Relaxed crystal structures

Sn4SbSe7 (Cm), relaxed in rev-vdW-DF2:
{"group": "Cm", "cell": {"a": 13.009, "b": 4.126, "c": 12.554, "beta": 104.27}, "sites": [["Sn", "2a", 0, 0, 0], ["Sn", "2a", 0.1104, 0, 0.435], ["Sn", "2a", 0.3347, 0, 0.1969], ["Sn", "2a", 0.6775, 0, 0.8318], ["Sb", "2a", 0.8615, 0, 0.5665], ["Se", "2a", 0.0208, 0, 0.7922], ["Se", "2a", 0.2503, 0, 0.6432], ["Se", "2a", 0.3484, 0, 0.968], ["Se", "2a", 0.4763, 0, 0.4768], ["Se", "2a", 0.6506, 0, 0.0489], ["Se", "2a", 0.725, 0, 0.3643], ["Se", "2a", 0.9874, 0, 0.214]]}

K2Sn2Se3 (Pmmn), relaxed in rev-vdW-DF2:
{"group": "Pmmn", "origin": 2, "cell": {"a": 7.345, "b": 6.937, "c": 9.238}, "sites": [["K", "2a", 0.25, 0.25, 0.3415], ["K", "2b", 0.25, 0.75, 0.0733], ["Sn", "4e", 0.25, 0.4784, 0.738], ["Se", "2a", 0.25, 0.25, 0.9901], ["Se", "4f", 0.5151, 0.25, 0.623]]}

K2Sn2Se3 (P213), relaxed in rev-vdW-DF2:
{"group": "P2_13", "cell": {"a": 9.527}, "sites": [["K", "4a", 0.5627, 0.5627, 0.5627], ["K", "4a", 0.8108, 0.8108, 0.8108], ["Sn", "4a", 0.3073, 0.3073, 0.3073], ["Sn", "4a", 0.0443, 0.0443, 0.0443], ["Se", "12b", 0.0267, 0.2749, 0.369]]}

Cs2Sn2Se3 (P213), relaxed in rev-vdW-DF2:
{"group": "P2_13", "cell": {"a": 10.082}, "sites": [["Cs", "4a", 0.5264, 0.5264, 0.5264], ["Cs", "4a", 0.8227, 0.8227, 0.8227], ["Sn", "4a", 0.2988, 0.2988, 0.2988], ["Sn", "4a", 0.1104, 0.1104, 0.1104], ["Se", "12b", 0.0312, 0.2884, 0.3202]]}

Cs2Sn2Se3 (P213), relaxed in r2SCAN:
{"group": "P2_13", "cell": {"a": 10.375}, "sites": [["Cs", "4a", 0.5339, 0.5339, 0.5339], ["Cs", "4a", 0.8225, 0.8225, 0.8225], ["Sn", "4a", 0.2968, 0.2968, 0.2968], ["Sn", "4a", 0.1183, 0.1183, 0.1183], ["Se", "12b", 0.0389, 0.2785, 0.3202]]}

GaSnSe2 (P3m1), relaxed in rev-vdW-DF2:
{"group": "P3m1", "cell": {"a": 3.86, "c": 17.571}, "sites": [["Se", "1a", 0, 0, 0], ["Ga", "1b", "1/3", "2/3", 0.0659], ["Ga", "1b", "1/3", "2/3", 0.206], ["Se", "1a", 0, 0, 0.2718], ["Sn", "1c", "2/3", "1/3", 0.4562], ["Se", "1b", "1/3", "2/3", 0.5458], ["Se", "1c", "2/3", "1/3", 0.7213], ["Sn", "1b", "1/3", "2/3", 0.8111]]}

HfSnSe3 (R3m), relaxed in rev-vdW-DF2:
{"group": "R3m", "cell": {"a": 3.794, "c": 32.152}, "sites": [["Hf", "3a", 0, 0, 0], ["Sn", "3a", 0, 0, 0.1907], ["Se", "3a", 0, 0, 0.3815], ["Se", "3a", 0, 0, 0.6175], ["Se", "3a", 0, 0, 0.8075]]}

PtSnSe3 (Pnma), relaxed in rev-vdW-DF2:
{"group": "Pnma", "cell": {"a": 8.597, "b": 3.87, "c": 14.03}, "sites": [["Pt", "4c", 0.166, 0.25, 0.0525], ["Sn", "4c", -0.0223, 0.25, 0.6734], ["Se", "4c", 0.0101, 0.25, 0.8992], ["Se", "4c", 0.1624, 0.25, 0.5], ["Se", "4c", 0.2988, 0.25, 0.2139]]}

TiSnSe3 (Pnma), relaxed in rev-vdW-DF2:
{"group": "Pnma", "cell": {"a": 9.306, "b": 3.717, "c": 14.092}, "sites": [["Ti", "4c", 0.1553, 0.25, 0.0469], ["Sn", "4c", 0.0429, 0.25, 0.6649], ["Se", "4c", 0.0151, 0.25, 0.8919], ["Se", "4c", 0.1765, 0.25, 0.4849], ["Se", "4c", 0.2565, 0.25, 0.2164]]}

GaSnSe2 (P3m1), relaxed in rev-vdW-DF2:
{"group": "P3m1", "cell": {"a": 3.897, "c": 16.836}, "sites": [["Se", "1a", 0, 0, 0], ["Ga", "1b", "1/3", "2/3", 0.0687], ["Ga", "1b", "1/3", "2/3", 0.2152], ["Se", "1a", 0, 0, 0.2816], ["Se", "1c", "2/3", "1/3", 0.4579], ["Sn", "1a", 0, 0, 0.551], ["Se", "1b", "1/3", "2/3", 0.7249], ["Sn", "1c", "2/3", "1/3", 0.8185]]}

HfSnSe3 (R-3), relaxed in rev-vdW-DF2:
{"group": "R-3", "cell": {"a": 6.908, "c": 20.011}, "sites": [["Hf", "6c", 0, 0, 0.1589], ["Sn", "6c", 0, 0, 0.358], ["Se", "18f", 0.3224, 0.034, 0.2438]]}

GaSnSe2 (P3m1), relaxed in rev-vdW-DF2:
{"group": "P3m1", "cell": {"a": 3.941, "c": 16.157}, "sites": [["Se", "1a", 0, 0, 0], ["Ga", "1b", "1/3", "2/3", 0.069], ["Ga", "1b", "1/3", "2/3", 0.2216], ["Se", "1a", 0, 0, 0.2906], ["Se", "1c", "2/3", "1/3", 0.4773], ["Sn", "1a", 0, 0, 0.5704], ["Sn", "1b", "1/3", "2/3", 0.723], ["Se", "1c", "2/3", "1/3", 0.816]]}

Cs7Sn7SbSe12 (R3), relaxed in rev-vdW-DF2:
{"group": "R3", "cell": {"a": 14.161, "c": 17.612}, "sites": [["Cs", "3a", 0, 0, 0.533], ["Cs", "9b", 0.8072, 0.1406, 0.1692], ["Cs", "9b", 0.6131, 0.7298, 0.067], ["Sn", "3a", 0, 0, 0.2967], ["Sn", "9b", 0.9561, 0.4312, 0.2431], ["Sn", "9b", 0.0962, 0.6805, 0.3082], ["Sb", "3a", 0, 0, 0.1084], ["Se", "9b", 0.823, 0.8959, 0.2059], ["Se", "9b", 0.7995, 0.8409, 0.6713], ["Se", "9b", 0.9893, 0.8005, 0.9978], ["Se", "9b", 0.0569, 0.7928, 0.4866]]}

Na2Sn2Se3 (C2/c), relaxed in rev-vdW-DF2:
{"group": "C2/c", "cell": {"a": 11.616, "b": 9.81, "c": 7.55, "beta": 114.34}, "sites": [["Na", "8f", 0.0877, 0.179, 0.0241], ["Sn", "8f", 0.162, 0.3991, 0.4531], ["Se", "4e", 0, 0.5983, 0.25], ["Se", "8f", 0.1892, 0.0633, 0.7583]]}

Na2Sn2Se3 (Cc), relaxed in rev-vdW-DF2:
{"group": "Cc", "cell": {"a": 11.78, "b": 9.83, "c": 7.502, "beta": 113.27}, "sites": [["Na", "4a", 0, 0.1484, 0], ["Na", "4a", 0.1877, 0.2076, 0.5426], ["Sn", "4a", 0.2138, 0.4037, 0.9595], ["Sn", "4a", 0.3936, 0.1065, 0.0739], ["Se", "4a", 0.0532, 0.4002, 0.2424], ["Se", "4a", 0.2436, 0.0403, 0.2674], ["Se", "4a", 0.3627, 0.4326, 0.7379]]}
